Relaxed crystal structures

Zn4(P2S6)3 (C2/m), relaxed in r2SCAN+rVV10:
{"group": "C2/m", "cell": {"a": 18.169, "b": 10.608, "c": 6.531, "beta": 95.74}, "sites": [["Zn", "8j", 0.1255, 0.1738, 0.1751], ["P", "4i", 0.0241, 0, 0.8495], ["P", "4i", 0.2805, 0, 0.1228], ["P", "4i", 0.3751, 0, 0.7923], ["S", "4i", 0.0733, 0, 0.3441], ["S", "4i", 0.2583, 0, 0.7954], ["S", "4i", 0.3966, 0, 0.119], ["S", "8j", 0.0804, 0.1621, 0.829], ["S", "8j", 0.0842, 0.3498, 0.3419], ["S", "8j", 0.2474, 0.3383, 0.7469]]}

CdP4 (P41212), relaxed in r2SCAN+rVV10:
{"group": "P4_12_12", "cell": {"a": 5.194, "c": 15.121}, "sites": [["Cd", "4a", 0.203, 0.203, 0], ["P", "8b", -0.006, 0.9084, 0.1256], ["P", "8b", 0.092, 0.6823, 0.801]]}

ZnAlPSe (Pca21), relaxed in r2SCAN+rVV10:
{"group": "Pca2_1", "cell": {"a": 6.779, "b": 7.842, "c": 6.428}, "sites": [["Al", "4a", 0.0875, 0.115, 0], ["Zn", "4a", 0.0744, 0.6431, -0.0035], ["P", "4a", 0.0893, 0.1194, 0.3675], ["Se", "4a", 0.0784, 0.6269, 0.3803]]}
